Relaxed surfaces of MgPt2Be2 (P42/mnm)

Miller indices refer to the conventional cell with roughly a = 6.7 Å, c = 5.5 Å. A slab's termination, or an adsorbate's site, needn't be the most stable one. Unless it was free, the lattice is the bulk crystal's, which may come from another functional.

A (100) slab (16 Be, 8 Mg and 16 Pt atoms), relaxed in PBEsol:
40
Lattice="5.5346 0 0 0 6.6358 0 0 0 27.5915" pbc="T T F"
Mg 4.074 3.1 7.33
Be 1.176 5.912 8.073
Be 4.375 5.932 8.066
Pt 2.777 0.944 8.386
Pt 0.017 1.189 8.489
Pt 2.767 4.593 9.119
Pt 0 4.349 9.345
Be 1.591 2.58 9.542
Be 3.947 2.504 9.731
Mg 1.391 0.012 10.529
Mg 4.16 6.621 10.52
Be 1.602 4.096 11.211
Be 3.933 4.112 11.23
Pt 0.007 2.292 11.53
Pt 2.768 2.061 11.74
Pt 0.005 5.353 12.515
Pt 2.769 5.578 12.747
Be 1.162 0.787 13.019
Be 4.371 0.794 13.006
Mg 1.386 3.32 13.796
Mg 4.149 3.316 13.795
Be 1.164 5.842 14.586
Be 4.373 5.848 14.573
Pt 2.765 1.058 14.845
Pt 5.529 1.283 15.076
Pt 2.767 4.575 15.851
Pt 5.528 4.344 16.061
Be 1.601 2.524 16.362
Be 3.932 2.54 16.381
Mg 1.375 0.015 17.072
Mg 4.143 6.624 17.063
Be 1.587 4.132 17.86
Be 3.944 4.056 18.05
Pt 0 2.287 18.247
Pt 2.768 2.043 18.472
Pt 5.518 5.446 19.102
Pt 2.757 5.692 19.205
Be 1.159 0.703 19.526
Be 4.359 0.724 19.518
Mg 1.461 3.535 20.261

A (100) slab (16 Be, 8 Mg and 16 Pt atoms), relaxed in PBEsol with the first 15 atoms held:
40
Lattice="5.5346 0 0 0 6.6358 0 0 0 26.8102" pbc="T T F"
Pt 0 1.292 10.988
Pt 2.767 4.609 11.723
Pt 0 4.362 11.97
Be 1.621 2.537 12.233
Be 3.914 2.537 12.233
Mg 1.384 0 13.014
Mg 4.151 0 13.014
Be 1.621 4.099 13.796
Be 3.914 4.099 13.796
Pt 0 2.274 14.058
Pt 2.767 2.026 14.306
Pt 0 5.344 15.041
Pt 2.767 5.592 15.288
Be 1.146 0.781 15.551
Be 4.388 0.781 15.551
Be 1.609 4.108 7.35
Be 3.926 4.108 7.35
Pt 0 2.465 7.676
Pt 2.767 2.204 7.764
Pt 0 5.44 8.401
Pt 2.767 5.641 8.632
Be 1.193 0.789 8.798
Be 4.342 0.789 8.798
Mg 1.382 3.337 9.758
Mg 4.153 3.337 9.758
Be 1.158 5.88 10.461
Be 4.376 5.88 10.461
Pt 2.767 1.041 10.759
Mg 1.383 3.299 16.292
Mg 4.152 3.299 16.292
Be 1.167 5.834 17.085
Be 4.367 5.834 17.085
Pt 2.767 1.02 17.456
Pt 0 1.273 17.722
Pt 2.767 4.525 18.368
Pt 0 4.315 18.479
Be 1.598 2.617 18.757
Be 3.936 2.617 18.757
Mg 1.376 6.438 19.587
Mg 4.159 6.438 19.587

A (110) slab (24 Be, 12 Mg and 24 Pt atoms), relaxed in PBEsol with the first 23 atoms held:
60
Lattice="5.5346 0 0 0 9.3844 0 0 0 28.0251" pbc="T T F"
Be 1.146 0 11.481
Be 4.388 0 11.481
Pt 0 4.692 11.852
Pt 2.767 4.692 12.202
Mg 1.384 2.346 12.722
Mg 4.151 2.346 12.722
Mg 1.384 7.038 12.722
Mg 4.151 7.038 12.722
Pt 2.767 0 13.241
Pt 0 0 13.591
Be 1.146 4.692 13.963
Be 4.388 4.692 13.963
Be 1.621 1.105 15.068
Be 3.914 1.105 15.068
Pt 0 2.866 15.068
Pt 2.767 3.216 15.068
Pt 2.767 6.169 15.068
Pt 0 6.519 15.068
Be 1.621 8.279 15.068
Be 3.914 8.279 15.068
Be 1.146 4.692 16.173
Be 4.388 4.692 16.173
Pt 0 0 16.544
Pt 0 0 7.474
Pt 2.767 0 7.578
Mg 1.379 2.401 7.936
Mg 4.156 2.401 7.936
Mg 1.379 6.984 7.936
Mg 4.156 6.984 7.936
Pt 2.767 4.692 8.64
Pt 0 4.692 8.888
Be 1.278 0 9.274
Be 4.257 0 9.274
Be 1.566 3.589 10.346
Be 3.969 3.589 10.346
Be 1.566 5.796 10.346
Be 3.969 5.796 10.346
Pt 2.767 1.534 10.431
Pt 0 1.781 10.355
Pt 0 7.603 10.355
Pt 2.767 7.851 10.431
Pt 2.767 0 16.872
Mg 1.379 2.352 17.389
Mg 4.156 2.352 17.389
Mg 1.379 7.033 17.389
Mg 4.156 7.033 17.389
Pt 2.767 4.692 18.172
Pt 0 4.692 18.442
Be 1.169 0 18.589
Be 4.366 0 18.589
Pt 2.767 1.499 19.731
Be 1.519 3.434 19.73
Be 4.016 3.434 19.73
Be 1.519 5.951 19.73
Be 4.016 5.951 19.73
Pt 2.767 7.885 19.731
Pt 0 1.641 19.851
Pt 0 7.743 19.851
Be 1.368 0 20.775
Be 4.167 0 20.775

A (210) slab (32 Be, 16 Mg and 32 Pt atoms), relaxed in PBEsol:
80
Lattice="5.5346 0 0 0 14.838 0 0 0 26.1904" pbc="T T F"
Mg 4.126 12.096 7.298
Be 4.25 9.081 7.645
Be 1.553 5.454 7.683
Be 3.986 5.453 7.684
Be 1.297 9.093 7.66
Pt 0.005 7.182 8.05
Pt 2.77 7.378 8.205
Mg 1.366 1.52 8.514
Mg 4.151 1.523 8.496
Pt 2.752 14.017 8.564
Pt 5.533 3.986 8.659
Pt 2.766 3.864 8.797
Pt 5.511 13.94 8.764
Pt 2.783 10.3 8.998
Pt 0.011 10.52 8.987
Be 1.523 12.285 9.522
Be 1.18 8.507 9.719
Be 4.367 8.511 9.722
Be 3.979 12.297 9.755
Mg 1.38 5.906 10.188
Mg 4.156 5.908 10.188
Be 3.967 14.447 10.447
Be 1.538 14.42 10.462
Be 1.225 3.299 10.556
Be 4.304 3.296 10.553
Pt 5.531 1.303 11.045
Pt 2.764 1.55 11.155
Pt 2.769 7.971 11.402
Mg 1.386 10.417 11.512
Mg 4.163 10.389 11.545
Pt 0.003 12.857 11.515
Pt 0.002 7.891 11.691
Pt 2.765 12.795 11.731
Pt 2.767 4.369 12.135
Pt 5.533 4.622 12.203
Be 1.19 2.592 12.7
Be 4.346 2.601 12.7
Be 1.585 6.345 12.768
Be 3.951 6.34 12.769
Mg 1.384 0.003 13.098
Mg 4.15 14.835 13.092
Be 1.583 8.498 13.422
Be 3.95 8.494 13.422
Be 1.188 12.237 13.49
Be 4.344 12.246 13.49
Pt 0.002 10.216 13.987
Pt 2.768 10.469 14.056
Pt 2.769 2.043 14.459
Pt 5.532 6.947 14.5
Mg 1.372 4.449 14.645
Pt 5.532 1.981 14.675
Mg 4.149 4.421 14.678
Pt 2.766 6.867 14.788
Pt 2.77 13.288 15.035
Pt 0.003 13.535 15.145
Be 1.23 11.542 15.638
Be 4.309 11.539 15.634
Be 1.568 0.391 15.744
Be 3.997 0.418 15.728
Mg 1.379 8.93 16.003
Mg 4.154 8.932 16.002
Be 1.555 2.541 16.435
Be 1.167 6.327 16.468
Be 4.354 6.331 16.472
Be 4.012 2.553 16.668
Pt 5.524 4.318 17.204
Pt 2.752 4.538 17.192
Pt 0.024 0.898 17.426
Pt 2.769 10.974 17.393
Pt 0.001 10.852 17.531
Pt 2.783 0.821 17.626
Mg 1.384 13.315 17.694
Mg 4.169 13.318 17.676
Pt 2.764 7.461 17.986
Pt 5.53 7.656 18.141
Be 4.237 5.745 18.53
Be 1.285 5.757 18.545
Be 1.549 9.385 18.507
Be 3.982 9.384 18.507
Mg 1.408 2.742 18.892

A (101) slab (24 Be, 12 Mg and 24 Pt atoms), relaxed in PBEsol:
60
Lattice="6.6358 0 0 0 8.6409 0 0 0 26.3113" pbc="T T F"
Be 4.109 0.559 7.389
Be 5.844 4.879 7.389
Mg 3.203 4.317 7.496
Mg 0.115 8.637 7.496
Pt 5.325 2.516 7.723
Pt 4.628 6.837 7.723
Be 0.763 3.536 8.151
Be 2.555 7.856 8.151
Pt 2.281 1.668 8.31
Pt 1.037 5.989 8.31
Be 4.069 2.641 9.597
Be 5.884 6.962 9.597
Pt 4.331 0.155 9.681
Pt 5.623 4.475 9.681
Mg 6.623 1.77 9.904
Mg 3.33 6.09 9.904
Pt 2.015 3.739 10.189
Pt 1.303 8.059 10.189
Be 2.519 1.428 10.656
Be 0.799 5.748 10.656
Be 4.094 4.104 11.428
Be 5.86 8.424 11.428
Pt 4.596 1.802 11.862
Pt 5.358 6.122 11.862
Mg 0.007 3.628 12.094
Mg 3.31 7.949 12.094
Be 2.521 2.906 12.4
Be 0.797 7.227 12.4
Pt 1.037 1.017 12.482
Pt 2.281 5.337 12.482
Pt 4.355 3.747 13.83
Pt 5.599 8.067 13.83
Be 5.839 1.857 13.912
Be 4.115 6.178 13.912
Mg 3.325 1.135 14.217
Mg 6.628 5.456 14.217
Pt 1.278 2.962 14.449
Pt 2.04 7.282 14.449
Be 0.776 0.66 14.883
Be 2.542 4.98 14.883
Be 5.837 3.336 15.656
Be 4.117 7.656 15.656
Pt 5.332 1.025 16.122
Pt 4.621 5.345 16.122
Mg 3.305 2.994 16.408
Mg 0.013 7.314 16.408
Pt 2.305 0.288 16.63
Pt 1.013 4.609 16.63
Be 0.751 2.122 16.714
Be 2.567 6.443 16.714
Pt 5.599 3.095 18.001
Pt 4.355 7.416 18.001
Be 4.081 1.228 18.16
Be 5.873 5.548 18.16
Pt 2.007 2.247 18.588
Pt 1.31 6.567 18.588
Mg 6.52 0.447 18.815
Mg 3.433 4.767 18.815
Be 0.791 4.205 18.922
Be 2.527 8.525 18.922

A (310) slab (40 Be, 20 Mg and 40 Pt atoms), relaxed in PBEsol:
100
Lattice="5.5346 0 0 0 20.9841 0 0 0 23.8827" pbc="T T F"
Be 1.573 5.078 7.442
Be 3.962 5.078 7.442
Pt 2.767 19.803 7.353
Pt 2.767 16.113 7.531
Pt 0 16.346 7.524
Pt 0 19.729 7.569
Mg 1.376 1.163 7.662
Mg 4.158 1.163 7.662
Mg 1.392 11.464 7.692
Mg 4.143 11.464 7.692
Be 1.176 14.415 7.666
Be 4.358 14.415 7.666
Be 1.212 8.606 7.898
Be 4.323 8.606 7.898
Pt 0 6.654 8.061
Be 1.536 17.996 8.119
Be 3.999 17.996 8.119
Pt 0 3.543 8.227
Pt 2.767 6.893 8.262
Pt 2.767 3.379 8.363
Pt 2.767 13.374 9.031
Pt 0 13.202 9.319
Be 1.585 19.977 9.262
Be 3.95 19.977 9.262
Pt 2.767 9.629 9.35
Pt 0 9.92 9.45
Mg 1.38 15.823 9.77
Mg 4.154 15.823 9.77
Be 1.158 7.812 9.911
Be 4.376 7.812 9.911
Be 1.214 2.587 9.988
Be 4.32 2.587 9.988
Mg 1.381 5.216 10.027
Mg 4.153 5.216 10.027
Pt 0 0.549 10.126
Pt 0 18.271 10.087
Pt 2.767 0.805 10.323
Be 1.617 11.551 10.283
Be 3.917 11.551 10.283
Pt 2.767 18.161 10.307
Be 1.593 13.588 11.175
Be 3.942 13.588 11.175
Pt 2.767 7.085 11.509
Pt 2.767 3.441 11.697
Pt 0 3.685 11.815
Pt 0 6.934 11.826
Mg 1.37 9.443 11.941
Mg 4.164 9.443 11.941
Be 1.17 17.315 11.914
Be 4.365 17.315 11.914
Mg 1.38 19.935 11.941
Mg 4.155 19.935 11.941
Be 1.17 1.571 11.969
Be 4.365 1.571 11.969
Pt 0 11.952 12.057
Pt 0 15.2 12.068
Pt 2.767 15.445 12.185
Pt 2.767 11.801 12.374
Be 1.593 5.297 12.707
Be 3.942 5.297 12.707
Pt 2.767 0.725 13.575
Be 1.617 7.335 13.6
Be 3.917 7.335 13.6
Pt 2.767 18.08 13.559
Pt 0 0.615 13.795
Pt 0 18.337 13.757
Mg 1.381 13.669 13.856
Mg 4.153 13.669 13.856
Be 1.214 16.299 13.894
Be 4.32 16.299 13.894
Be 1.158 11.073 13.972
Be 4.376 11.073 13.972
Mg 1.38 3.063 14.113
Mg 4.154 3.063 14.113
Pt 0 8.966 14.432
Pt 2.767 9.256 14.532
Pt 0 5.684 14.564
Be 1.585 19.893 14.62
Be 3.95 19.893 14.62
Pt 2.767 5.512 14.852
Pt 2.767 15.506 15.52
Pt 2.767 11.993 15.621
Pt 0 15.342 15.656
Be 1.536 0.89 15.763
Be 3.999 0.89 15.763
Pt 0 12.232 15.822
Be 1.212 10.279 15.984
Be 4.323 10.279 15.984
Be 1.176 4.471 16.216
Be 4.358 4.471 16.216
Mg 1.392 7.422 16.191
Mg 4.143 7.422 16.191
Mg 1.376 17.722 16.221
Mg 4.158 17.722 16.221
Pt 0 20.14 16.314
Pt 0 2.54 16.359
Pt 2.767 2.773 16.352
Be 1.573 13.808 16.441
Be 3.962 13.808 16.441
Pt 2.767 20.066 16.53

A (111) slab (24 Be, 12 Mg and 24 Pt atoms), relaxed in PBEsol with the first 20 atoms held:
60
Lattice="8.6409 0 0 3.545 7.8802 0 0 0 24.5993" pbc="T T F"
Be 8.507 5.501 10.739
Pt 7.67 3.202 10.944
Pt 6.067 5.681 10.944
Be 5.23 3.382 11.15
Pt 10.387 6.717 11.608
Be 8.082 0.955 11.686
Be 4.186 6.979 11.686
Mg 10.303 3.868 11.839
Mg 7.755 7.809 11.839
Pt 1.767 1.143 12.338
Be 3.762 2.433 12.632
Pt 6.088 1.762 12.734
Pt 4.104 4.829 12.734
Be 6.43 4.158 12.836
Pt 8.425 5.448 13.13
Mg 8.53 2.722 13.629
Mg 5.982 6.662 13.629
Be 10.751 5.636 13.782
Be 9.551 7.492 13.782
Pt 11.991 7.754 13.86
Be 12.063 7.801 7.34
Pt 6.206 0.141 7.654
Pt 2.675 5.602 7.654
Be 9.001 5.821 7.673
Mg 7.796 2.388 7.896
Mg 5.377 6.13 7.896
Be 4.212 1.382 8.125
Be 2.988 3.275 8.125
Pt 1.779 1.151 8.18
Pt 5.311 3.434 8.783
Pt 9.567 4.041 9.078
Be 7.274 4.704 9.055
Pt 7.61 7.067 9.078
Be 10.032 6.488 9.367
Pt 12.003 7.762 9.64
Mg 6.044 1.16 10.042
Mg 3.538 5.036 10.042
Be 2.124 0.017 10.171
Be 0.887 1.93 10.171
Pt 3.357 2.171 10.334
Be 4.943 3.196 14.326
Pt 4.128 0.921 14.52
Pt 2.533 3.387 14.52
Be 1.685 1.09 14.736
Pt 6.795 4.394 15.067
Be 9.274 4.631 15.255
Be 8.028 6.557 15.255
Mg 6.706 1.493 15.491
Mg 4.113 5.503 15.491
Pt 10.381 6.713 15.91
Be 0.272 0.176 16.198
Pt 9.131 2.522 16.284
Pt 6.046 7.292 16.284
Be 2.83 1.83 16.41
Pt 4.826 3.121 16.639
Be 7.146 3.335 17.21
Be 5.973 5.149 17.21
Pt 8.31 5.374 17.199
Mg 4.818 0.295 17.389
Mg 2.246 4.273 17.389
